Relaxed point defects in SrLaSbSe4 (Pnma)

Each is one defect in a periodic cell, named by the atoms that it adds and removes. Nearby atoms may have rearranged, and its site needn't be the most stable one. Unless it was free, the lattice is the bulk crystal's, which may come from another functional.

La in place of one Se atom (La13Sb12Se47Sr12, charge -3), loosely relaxed in r2SCAN+rVV10:
84
Lattice="12.0948 0 0 0 12.778 0 0 0 15.2621" pbc="T T T"
Se 1.946 7.475 0.147
Se 1.998 3.324 0.173
Se 1.992 11.598 0.168
La 7.569 1.063 1.134
Sb 11.318 3.309 1.501
La 7.371 5.332 1.546
Se 5.283 7.449 1.458
Sb 11.292 7.487 1.488
La 7.374 9.568 1.545
Sb 11.322 11.663 1.509
Se 5.404 3.015 1.555
Se 5.399 11.899 1.568
Sr 2.983 1.069 2.079
Sr 3.281 5.253 2.425
Sr 3.263 9.64 2.405
Se 8.958 3.128 2.863
Se 9.031 7.452 2.878
Se 8.959 11.783 2.861
Se 0.148 1.055 3.004
Se 0.135 5.313 3.084
Se 0.122 9.607 3.083
Se 6.35 5.352 4.408
Se 6.355 9.58 4.391
Se 3.162 3.031 4.605
Se 3.054 7.457 4.599
Se 3.139 11.84 4.602
Sr 9.916 1.07 4.901
Sr 9.529 5.407 5.116
Sr 9.523 9.503 5.118
La 5.304 1.006 5.228
Sb 5.666 7.469 5.756
La 1.49 1.059 6.126
Se 11.718 3.274 6.111
Se 11.68 7.453 6.129
Se 11.706 11.629 6.115
La 1.67 5.311 6.21
La 1.664 9.592 6.226
Se 8.705 3.053 6.776
Se 8.684 11.871 6.762
Se 8.211 7.455 7.182
Sb 6.218 3.196 7.286
Sb 6.213 11.677 7.334
Se 3.739 1.057 7.941
Se 3.866 5.461 8.132
Se 3.858 9.464 8.149
La 10.645 3.181 9.014
Se 0.546 5.336 9.048
La 10.569 7.448 8.971
La 10.632 11.729 9.008
Se 0.557 1.063 9.061
Se 0.532 9.571 9.059
Sb 6.299 1.061 9.208
Sb 6.405 5.36 9.34
Sb 6.408 9.518 9.384
Sr 2.673 3.243 10.008
Sr 2.663 11.67 10.022
Sr 2.599 7.457 10.108
Se 8.924 1.068 10.363
Se 9.062 5.313 10.512
Se 9.06 9.593 10.513
Se 5.69 3.507 11.034
Se 5.701 11.406 11.047
Se 5.722 7.438 11.141
Se 11.864 11.736 12.047
Se 11.864 3.18 12.05
Se 11.823 7.45 12.075
Se 3.052 1.072 12.283
Se 2.964 5.332 12.351
Se 2.968 9.58 12.354
Sr 8.698 3.204 12.718
Sr 8.693 11.714 12.711
Sr 8.664 7.457 12.79
Sb 0.641 1.059 13.496
Se 6.595 1.069 13.641
Sb 0.664 5.376 13.627
Sb 0.669 9.519 13.635
La 4.567 3.239 13.828
La 4.564 11.683 13.831
La 4.562 7.457 13.852
Se 6.649 5.315 13.967
Se 6.641 9.602 13.97
Se 10.024 1.055 14.831
Se 9.944 5.315 15.086
Se 9.943 9.545 15.078

La in place of one Se atom (La13Sb12Se47Sr12, charge +2, atomic moments summing to 0.5 μB), loosely relaxed in r2SCAN+rVV10:
84
Lattice="12.0948 0 0 0 12.778 0 0 0 15.2621" pbc="T T T"
Se 1.97 3.296 0.109
Se 1.978 7.477 0.093
Se 1.868 11.687 0.214
La 7.578 1.157 1.23
Se 5.334 7.467 1.432
Se 5.371 3.112 1.485
La 7.404 5.345 1.459
La 7.433 9.585 1.52
Sb 11.323 3.289 1.621
Sb 11.299 7.449 1.601
Sb 11.419 11.71 1.581
Se 5.37 11.878 1.562
Sr 2.981 1.133 2.155
Sr 3.195 5.337 2.265
Sr 3.16 9.605 2.306
Se 8.944 3.228 2.959
Se 9.006 7.449 2.964
Se 8.806 11.867 3.024
Se 0.09 1.133 3.175
Se 0.138 5.344 3.171
Se 0.084 9.609 3.165
Se 6.25 5.32 4.424
Se 6.304 9.377 4.418
Se 3.019 11.786 4.536
Se 3.022 3.198 4.569
Se 2.967 7.457 4.58
La 5.986 12.201 4.618
Sr 9.656 1.202 5.131
Sr 9.34 9.614 5.247
Sr 9.316 5.372 5.317
Sb 5.467 3.145 5.707
Sb 5.241 7.342 6.034
La 1.504 1.071 6.088
La 1.477 5.367 6.149
La 1.415 9.627 6.08
Se 11.494 11.757 6.138
Se 11.515 3.272 6.205
Se 11.454 7.485 6.167
Se 8.132 12.076 7.002
Se 8.055 3.241 7.526
Se 8.053 7.437 7.49
Sb 5.433 11.395 7.503
Se 4.093 5.27 7.744
Se 4.11 0.992 7.763
Se 3.802 9.234 7.849
Se 0.714 1.093 8.989
Se 0.696 5.351 9.035
Se 0.604 9.653 9.009
La 10.691 11.791 8.992
La 10.731 3.234 9.08
La 10.687 7.488 9.052
Sb 6.896 5.362 9.191
Sb 6.82 1.243 9.406
Sb 6.694 9.583 9.615
Sr 2.836 3.208 9.946
Sr 2.744 11.719 10.029
Sr 2.7 7.44 10.064
Se 9.184 1.1 10.623
Se 9.177 5.364 10.616
Se 9.164 9.658 10.601
Se 5.912 3.263 10.846
Se 5.877 7.386 10.919
Se 5.916 11.749 11.041
Se 11.948 3.213 12.014
Se 11.923 7.479 12.023
Se 11.935 11.749 11.99
Se 3.102 1.075 12.282
Se 3.097 5.316 12.281
Se 3.085 9.618 12.308
Sr 8.867 3.242 12.906
Sr 8.832 7.493 12.935
Sr 8.858 11.735 12.929
Sb 0.685 1.095 13.494
Sb 0.762 5.343 13.606
Sb 0.708 9.545 13.558
Se 6.687 1.087 13.736
La 4.626 3.212 13.823
Se 6.7 5.32 13.849
La 4.633 7.467 13.814
Se 6.685 9.628 13.908
La 4.613 11.734 13.856
Se 10.12 1.095 14.989
Se 10.046 5.362 15.097
Se 10.055 9.642 15.131

La in place of one Se atom (La13Sb12Se47Sr12, charge +4, atomic moments summing to 0.5 μB), relaxed in r2SCAN+rVV10:
84
Lattice="12.0948 0 0 0 12.778 0 0 0 15.2621" pbc="T T T"
Se 1.943 3.379 0.101
Se 1.967 7.449 0.103
Se 1.949 11.521 0.086
La 7.626 1.06 1.2
La 7.382 5.312 1.523
Se 5.327 7.453 1.482
La 7.389 9.61 1.505
Sb 11.25 7.449 1.604
Se 5.349 11.94 1.647
Se 5.331 2.965 1.661
Sb 11.253 3.265 1.691
Sb 11.251 11.664 1.679
Sr 2.596 1.051 1.856
Sr 3.145 5.309 2.309
Sr 3.155 9.599 2.284
Se 8.852 3.136 3.036
Se 8.959 7.455 2.97
Se 8.863 11.777 3.04
Se 0.073 5.331 3.212
Se 0.082 9.59 3.202
Se 12.05 1.076 3.267
La 5.064 1.147 4.315
Se 2.968 3.118 4.542
Se 6.291 9.403 4.487
Se 2.96 11.849 4.481
Se 6.294 5.425 4.552
Se 2.993 7.466 4.639
Sr 9.525 1.078 5.265
Sr 9.393 5.352 5.292
Sr 9.383 9.542 5.276
Sb 5.298 7.371 6.024
La 1.43 9.653 6.049
La 1.438 5.31 6.129
Sb 5.627 11.321 6.141
La 1.447 1.077 6.152
Se 11.474 3.205 6.237
Se 11.506 7.474 6.193
Se 11.429 11.718 6.259
Sb 5.692 3.494 6.383
Se 8.148 3.127 7.367
Se 7.995 11.59 7.372
Se 4.208 1.115 7.571
Se 8.126 7.449 7.551
Se 4.129 9.906 7.672
Se 3.967 5.428 7.819
Se 0.773 1.065 9.05
Se 0.717 5.298 9.044
Se 0.85 9.583 8.977
La 10.776 3.179 9.127
La 10.783 7.449 9.085
La 10.832 11.7 9.151
Sb 6.787 1.05 9.408
Sb 6.891 5.413 9.371
Sb 6.939 9.508 9.356
Sr 2.899 3.19 9.913
Sr 2.896 11.767 9.967
Sr 2.759 7.411 10.071
Se 9.192 1.037 10.593
Se 9.197 5.339 10.648
Se 9.23 9.571 10.65
Se 5.935 3.192 10.858
Se 5.92 7.439 10.858
Se 5.944 11.691 10.875
Se 11.929 3.177 12.037
Se 11.943 7.448 12
Se 11.952 11.71 12.032
Se 3.121 1.079 12.279
Se 3.112 5.292 12.283
Se 3.124 9.591 12.268
Sr 8.85 3.192 12.912
Sr 8.858 11.707 12.921
Sr 8.869 7.449 12.999
Sb 0.69 1.061 13.468
Sb 0.76 5.355 13.576
Sb 0.778 9.513 13.577
Se 6.685 1.064 13.73
La 4.621 7.445 13.841
La 4.62 11.721 13.844
La 4.615 3.181 13.853
Se 6.677 5.285 13.906
Se 6.675 9.608 13.892
Se 10.144 1.06 14.991
Se 10.018 5.327 15.167
Se 10.026 9.597 15.161

La in place of one Se atom (La13Sb12Se47Sr12, charge -2, atomic moments summing to 0.5 μB), loosely relaxed in r2SCAN+rVV10:
84
Lattice="12.0948 0 0 0 12.778 0 0 0 15.2621" pbc="T T T"
Se 1.931 3.307 0.29
Se 1.939 11.592 0.281
Se 1.946 7.455 0.356
La 7.46 1.061 1.429
Sb 11.366 3.198 1.525
Sb 11.363 11.717 1.526
Se 5.348 3.11 1.579
La 7.37 5.313 1.563
Se 5.316 7.452 1.584
La 7.37 9.588 1.563
Se 5.35 11.791 1.577
Sb 11.404 7.459 1.667
Sr 3.061 1.061 2.177
Sr 3.142 5.311 2.347
Sr 3.144 9.592 2.348
Se 8.974 3.203 2.957
Se 8.948 7.45 2.996
Se 8.978 11.699 2.953
Se 0.178 1.062 3.172
Se 0.077 5.325 3.227
Se 0.078 9.583 3.227
Se 6.144 5.324 4.531
Se 6.147 9.587 4.53
Se 2.982 3.147 4.706
Se 2.905 7.452 4.661
Se 2.986 11.756 4.708
Sr 9.748 1.06 4.918
Se 6.577 1.059 5.015
Sr 9.319 5.344 5.235
Sr 9.327 9.556 5.227
Sb 5.241 3.353 6.149
Sb 5.211 7.449 6.065
Sb 5.249 11.548 6.145
La 1.347 5.335 6.153
Se 11.361 7.455 6.216
La 1.353 9.566 6.159
La 1.42 1.062 6.272
Se 11.426 3.204 6.256
Se 11.431 11.699 6.254
Se 7.987 7.44 7.495
Sb 7.936 1.058 7.601
Se 8.032 3.814 7.565
Se 8.036 11.077 7.556
Se 3.901 5.388 7.809
Se 3.899 9.518 7.818
Se 3.908 1.077 7.98
Se 0.548 5.387 9.027
Se 0.546 9.514 9.031
Se 0.522 1.059 9.103
La 10.534 7.449 9.12
La 10.601 3.214 9.172
La 10.599 11.685 9.171
Sb 6.694 5.51 9.439
Sb 6.695 9.389 9.436
La 5.97 1.062 10.15
Sr 2.529 3.305 10.075
Sr 2.656 7.454 10.069
Sr 2.529 11.601 10.074
Se 8.942 1.061 10.548
Se 9.015 5.362 10.75
Se 9.015 9.535 10.749
Se 5.541 3.689 11.031
Se 5.542 11.21 11.021
Se 5.699 7.453 11.078
Se 11.852 3.259 12.043
Se 11.86 11.65 12.043
Se 11.776 7.453 12.065
Sb 3.004 1.064 12.313
Se 2.928 5.399 12.388
Se 2.931 9.505 12.388
Sr 8.881 3.194 13.034
Sr 8.889 11.71 13.031
Sr 8.764 7.451 13.08
Sb 0.549 5.265 13.538
Sb 0.559 9.648 13.546
Se 6.626 1.062 13.723
La 4.497 3.27 13.941
La 4.5 11.636 13.934
Se 6.631 5.351 13.988
La 4.501 7.451 13.975
Se 6.635 9.555 13.986
Se 10.042 1.062 15.156
Se 9.955 5.275 15.188
Se 9.957 9.622 15.189

La in place of one Sr atom (La13Sb12Se48Sr11, charge +1), relaxed in r2SCAN+rVV10:
84
Lattice="12.0948 0 0 0 12.778 0 0 0 15.2621" pbc="T T T"
Se 2.039 7.455 0.133
Se 2.079 3.081 0.207
Se 2.073 11.808 0.198
Se 5.371 3.158 1.436
Se 5.386 7.452 1.431
Se 5.364 11.747 1.431
La 7.504 1.059 1.459
La 7.452 5.32 1.493
La 7.449 9.586 1.493
Sb 11.346 3.206 1.645
Sb 11.342 11.69 1.644
Sb 11.325 7.45 1.661
La 3.284 1.063 2.319
Sr 3.227 5.339 2.289
Sr 3.227 9.565 2.288
Se 9.023 3.18 3.011
Se 9.002 7.453 3.011
Se 9.023 11.724 3.014
Se 0.261 1.069 3.149
Se 0.169 5.333 3.179
Se 0.168 9.579 3.18
Se 6.137 1.067 4.372
Se 6.194 5.323 4.427
Se 6.194 9.592 4.427
Se 2.94 3.181 4.592
Se 2.945 7.457 4.619
Se 2.939 11.728 4.592
Sr 9.25 5.322 5.343
Sr 9.25 9.582 5.345
Sr 9.208 1.064 5.367
Sb 5.28 3.202 5.968
Sb 5.27 7.456 5.964
Sb 5.281 11.71 5.968
La 1.377 5.328 6.14
La 1.374 9.587 6.144
La 1.373 1.067 6.163
Se 11.404 3.191 6.195
Se 11.412 7.456 6.191
Se 11.402 11.724 6.195
Se 8.039 3.186 7.489
Se 8.068 7.451 7.501
Se 8.038 11.713 7.489
Se 4.01 1.07 7.747
Se 4.01 5.311 7.729
Se 4.01 9.602 7.73
Se 0.654 1.065 9.068
La 10.682 3.195 9.104
Se 0.663 5.326 9.053
La 10.686 7.448 9.09
Se 0.66 9.578 9.057
La 10.682 11.716 9.103
Sb 6.792 1.066 9.302
Sb 6.805 5.331 9.301
Sb 6.806 9.577 9.3
Sr 2.818 3.196 9.917
Sr 2.83 7.456 9.905
Sr 2.818 11.717 9.915
Se 9.132 1.066 10.636
Se 9.135 5.33 10.643
Se 9.139 9.578 10.641
Se 5.874 3.2 10.824
Se 5.874 7.451 10.831
Se 5.874 11.704 10.823
Se 11.939 3.214 12.072
Se 11.931 7.452 12.105
Se 11.94 11.693 12.073
Se 3.095 1.065 12.24
Se 3.086 5.325 12.261
Se 3.085 9.584 12.26
Sr 8.877 3.197 12.967
Sr 8.846 7.454 12.98
Sr 8.876 11.714 12.967
Sb 0.766 1.065 13.596
Sb 0.757 5.347 13.591
Sb 0.763 9.57 13.599
Se 6.733 1.066 13.832
La 4.652 3.18 13.775
La 4.649 7.454 13.794
La 4.653 11.726 13.769
Se 6.711 5.312 13.854
Se 6.713 9.596 13.853
Se 10.1 1.071 15.119
Se 10.057 5.32 15.141
Se 10.058 9.603 15.144

Sb in place of one Se atom (La12Sb13Se47Sr12, charge -1), relaxed in r2SCAN+rVV10:
84
Lattice="12.0948 0 0 0 12.778 0 0 0 15.2621" pbc="T T T"
Se 2.049 3.184 0.132
Se 2.077 7.452 0.136
Se 2.048 11.72 0.131
Se 5.393 3.194 1.419
Se 5.39 7.449 1.384
Se 5.391 11.701 1.42
La 7.452 1.057 1.475
La 7.461 5.334 1.472
La 7.463 9.56 1.473
Sb 11.332 3.208 1.654
Sb 11.364 7.457 1.655
Sb 11.331 11.703 1.654
Sr 3.243 1.061 2.293
Sr 3.263 5.327 2.307
Sr 3.261 9.572 2.308
Se 9.008 3.194 3.006
Se 9.055 7.448 2.988
Se 9.008 11.706 3.008
Se 0.163 1.064 3.168
Se 0.185 5.322 3.179
Se 0.185 9.587 3.179
Se 6.195 1.068 4.41
Se 6.242 5.408 4.352
Se 6.247 9.498 4.351
Se 2.923 3.189 4.6
Se 2.957 7.453 4.621
Se 2.923 11.715 4.598
Sr 9.242 5.332 5.342
Sr 9.24 9.565 5.342
Sr 9.219 1.061 5.352
Sb 5.381 7.453 5.824
Sb 5.232 3.122 6.015
Sb 5.229 11.788 6.016
La 1.327 1.061 6.089
Se 11.382 3.209 6.209
La 1.411 5.316 6.163
Se 11.439 7.456 6.188
La 1.411 9.596 6.163
Se 11.377 11.696 6.208
Se 8.031 3.15 7.511
Se 8.087 7.449 7.481
Se 8.027 11.748 7.513
Sb 4.148 1.066 7.806
Se 3.998 5.247 7.79
Se 4 9.669 7.792
Se 0.669 1.06 9.021
La 10.67 3.171 9.133
Se 0.637 5.331 9.059
La 10.666 7.447 9.09
Se 0.636 9.566 9.059
La 10.669 11.728 9.132
Sb 6.74 1.063 9.262
Sb 6.759 5.303 9.288
Sb 6.758 9.601 9.286
Sr 2.832 7.454 9.885
Sr 2.738 3.245 10.011
Sr 2.737 11.663 10.011
Se 9.116 5.323 10.632
Se 9.118 9.578 10.63
Se 9.236 1.063 10.702
Se 5.861 3.216 10.84
Se 5.863 7.448 10.804
Se 5.862 11.684 10.841
Se 11.974 3.216 12.078
Se 11.939 7.451 12.075
Se 11.975 11.686 12.078
Se 3.102 1.066 12.273
Se 3.099 5.35 12.267
Se 3.099 9.558 12.269
Sr 8.892 3.183 12.955
Sr 8.886 7.454 12.957
Sr 8.889 11.722 12.952
Sb 0.782 1.06 13.624
Sb 0.776 5.336 13.616
Sb 0.775 9.564 13.616
Se 6.726 1.065 13.83
La 4.668 3.206 13.784
Se 6.745 5.325 13.82
La 4.675 7.454 13.776
Se 6.741 9.584 13.822
La 4.667 11.707 13.784
Se 10.066 1.062 15.13
Se 10.078 5.319 15.123
Se 10.076 9.585 15.12

Sr in place of one La atom (La23Sb24Se96Sr25, charge -1), relaxed in r2SCAN+rVV10:
168
Lattice="-12.0948 -12.778 0 12.0948 -12.778 0 -12.0948 0 15.2621" pbc="T T T"
Se 2.029 -22.364 0.119
Se 2.031 -18.103 0.125
Se -10.067 -13.834 0.12
Se 2.026 -13.842 0.128
Se 2.026 -9.579 0.127
Se 2.031 -5.319 0.125
Se -6.716 -18.105 1.421
Se 5.379 -18.102 1.421
Se -6.714 -13.847 1.423
Se 5.376 -13.845 1.425
Se -6.713 -9.581 1.421
Se 5.376 -9.584 1.424
La -4.647 -20.231 1.471
La -4.646 -15.978 1.479
La 7.447 -15.978 1.472
La -4.65 -11.715 1.478
La 7.444 -11.715 1.477
La -4.646 -7.451 1.48
Sb -0.773 -22.373 1.657
Sb -0.768 -18.11 1.663
Sb -0.77 -13.845 1.671
Sb -0.77 -9.577 1.67
Sb -0.769 -5.311 1.662
Sb -0.773 -1.046 1.656
Sr 3.225 -20.229 2.286
Sr -8.871 -15.974 2.284
Sr 3.222 -15.975 2.289
Sr -8.872 -11.711 2.314
Sr 3.217 -11.712 2.286
Sr 3.222 -7.45 2.289
Se -3.098 -22.357 3.006
Se -3.09 -18.107 3.014
Se -3.096 -13.842 3.02
Se -3.096 -9.584 3.019
Se -3.089 -5.32 3.014
Se -3.098 -1.069 3.006
Se 0.166 -20.24 3.181
Se 0.165 -15.976 3.195
Se -11.957 -11.712 3.165
Se 0.162 -11.712 3.194
Se 0.165 -7.45 3.195
Se 0.166 -3.185 3.18
Se -5.887 -20.231 4.428
Se -5.871 -15.985 4.43
Se -5.885 -11.71 4.43
Se 6.223 -11.71 4.44
Se -5.872 -7.437 4.431
Se -5.888 -3.19 4.428
Se -9.148 -18.095 4.614
Se 2.947 -18.107 4.615
Se -9.129 -13.869 4.591
Se 2.948 -13.841 4.609
Se -9.129 -9.554 4.594
Se 2.948 -9.583 4.61
Sr -2.827 -15.973 5.346
Sr -14.886 -11.712 5.332
Sr -2.828 -7.453 5.346
Sr -2.839 -20.229 5.354
Sr -2.832 -11.713 5.352
Sr -2.839 -3.196 5.354
Sb -6.837 -13.842 5.95
Sb -6.814 -22.363 5.961
Sb -6.818 -18.095 5.953
Sb 5.28 -13.843 5.962
Sb -6.84 -9.588 5.957
Sb -6.817 -5.334 5.952
La -10.716 -15.943 6.148
La -10.716 -7.477 6.148
Se -0.67 -18.096 6.202
La 1.401 -15.97 6.154
Se -12.816 -13.879 6.212
Se -0.672 -13.84 6.21
Sr -10.683 -11.71 6.159
La 1.399 -11.711 6.151
Se -0.671 -9.581 6.211
Se -12.815 -9.541 6.211
La 1.401 -7.45 6.154
Se -0.67 -5.325 6.202
Se -4.054 -22.376 7.522
Se -4.023 -18.104 7.512
Se -16.149 -13.833 7.521
Se -4.015 -13.843 7.516
Se -4.015 -9.588 7.517
Se -4.022 -5.326 7.512
Se -8.077 -20.232 7.754
Se -8.076 -15.966 7.751
Se -7.954 -11.707 7.809
Se 4.019 -11.709 7.751
Se -8.075 -7.454 7.751
Se -8.078 -3.185 7.755
Se -11.432 -20.229 9.056
La -13.494 -18.091 9.106
La -1.401 -18.112 9.105
Se -11.416 -15.971 9.063
Se 0.663 -15.976 9.055
La -13.485 -13.841 9.104
La -1.405 -13.836 9.118
Se -11.437 -11.714 9.119
Se 0.678 -11.715 9.055
La -13.485 -9.588 9.103
La -1.404 -9.594 9.119
Se -11.417 -7.456 9.063
Sb -5.283 -20.235 9.301
Sb -5.285 -15.965 9.303
Sb -17.379 -11.713 9.3
Sb -5.283 -11.711 9.288
Sb -5.283 -7.457 9.303
Sb -5.284 -3.188 9.301
Sr -9.272 -22.354 9.915
Sr -9.269 -18.101 9.916
Sr -9.267 -13.826 9.907
Sr 2.823 -13.848 9.916
Sr -9.266 -9.598 9.907
Sr -9.269 -5.322 9.916
Se -15.052 -15.967 10.649
Se -2.953 -15.979 10.645
Se -15.053 -11.713 10.645
Se -15.051 -7.458 10.649
Se -2.951 -7.445 10.646
Se -2.922 -11.714 10.669
Se -6.221 -22.354 10.833
Se -6.217 -18.098 10.831
Se -18.316 -13.853 10.835
Se -6.213 -13.845 10.831
Se -6.21 -9.584 10.832
Se -6.216 -5.33 10.83
Se -12.256 -22.354 12.07
Se -12.263 -18.097 12.068
Se -12.267 -13.847 12.082
Se -0.162 -13.847 12.07
Se -12.267 -9.577 12.082
Se -12.263 -5.326 12.067
Se -9.004 -24.49 12.24
Se -9.003 -20.229 12.248
Se -9.013 -15.967 12.244
Se -9.012 -7.457 12.243
Se -9.003 -3.194 12.25
Se -9.002 -11.712 12.253
Sr -15.322 -18.097 12.973
Sr -15.321 -13.839 12.973
Sr -3.223 -13.843 12.966
Sr -15.321 -9.585 12.973
Sr -3.222 -9.582 12.966
Sr -15.322 -5.326 12.973
Sb -11.325 -24.492 13.594
Sb -11.33 -20.23 13.597
Sb -11.334 -15.971 13.6
Sb -11.331 -11.714 13.594
Sb -11.334 -7.456 13.599
Sb -11.331 -3.197 13.597
La -7.453 -18.094 13.783
Se -17.479 -15.971 13.839
Se -5.383 -15.967 13.835
La -19.546 -13.837 13.786
La -7.454 -13.845 13.786
Se -17.476 -11.711 13.839
Se -5.384 -11.711 13.838
La -19.545 -9.583 13.784
La -7.454 -9.577 13.785
Se -5.382 -7.454 13.834
Se -17.478 -7.45 13.839
La -7.452 -5.327 13.782
Se -14.134 -20.209 15.123
Se -14.13 -15.966 15.14
Se -14.126 -11.714 15.144
Se -2.038 -11.713 15.125
Se -14.129 -7.461 15.139
Se -14.134 -3.218 15.124
